Relaxed crystal structures

Sc5Te2 (Cmcm), relaxed in r2SCAN+rVV10:
{"group": "Cmcm", "cell": {"a": 4.177, "b": 36.868, "c": 4.144}, "sites": [["Sc", "4c", 0, 0.0327, 0.25], ["Sc", "4c", 0, 0.2499, 0.25], ["Sc", "4c", 0, 0.4653, 0.25], ["Sc", "4c", 0, 0.6121, 0.25], ["Sc", "4c", 0, 0.8268, 0.25], ["Te", "4c", 0, 0.6907, 0.25], ["Te", "4c", 0, 0.9059, 0.25]]}

Sc (P63/mmc), relaxed in r2SCAN+rVV10:
{"group": "P6_3/mmc", "cell": {"a": 3.278, "c": 5.316}, "sites": [["Sc", "2c", "1/3", "2/3", 0.25]]}

Sc (P63/mmc), no spin, relaxed in r2SCAN+rVV10:
{"group": "P6_3/mmc", "cell": {"a": 3.32, "c": 5.171}, "sites": [["Sc", "2c", "1/3", "2/3", 0.25]]}

Sc3Te (Cmcm), relaxed in PBEsol:
{"group": "Cmcm", "cell": {"a": 3.678, "b": 11.157, "c": 8.89}, "sites": [["Sc", "4c", 0, 0.053, 0.25], ["Sc", "8f", 0, 0.3668, 0.0361], ["Te", "4c", 0, 0.7631, 0.25]]}

Sc5Te (P4/mmm), relaxed in r2SCAN+rVV10:
{"group": "P4/mmm", "cell": {"a": 3.782, "c": 9.987}, "sites": [["Sc", "1a", 0, 0, 0], ["Sc", "2g", 0, 0, 0.3441], ["Sc", "2h", 0.5, 0.5, 0.168], ["Te", "1d", 0.5, 0.5, 0.5]]}

Sc5Te4 (I4/m), relaxed in r2SCAN+rVV10:
{"group": "I4/m", "cell": {"a": 10.86, "c": 4.074}, "sites": [["Sc", "2a", 0, 0, 0], ["Sc", "8h", 0.307, 0.3757, 0], ["Te", "8h", 0.0601, 0.2707, 0]]}

Sc5Te4 (I4/m), no spin, relaxed in r2SCAN+rVV10:
{"group": "I4/m", "cell": {"a": 10.951, "c": 4.03}, "sites": [["Sc", "2a", 0, 0, 0], ["Sc", "8h", 0.3021, 0.3802, 0], ["Te", "8h", 0.0663, 0.264, 0]]}
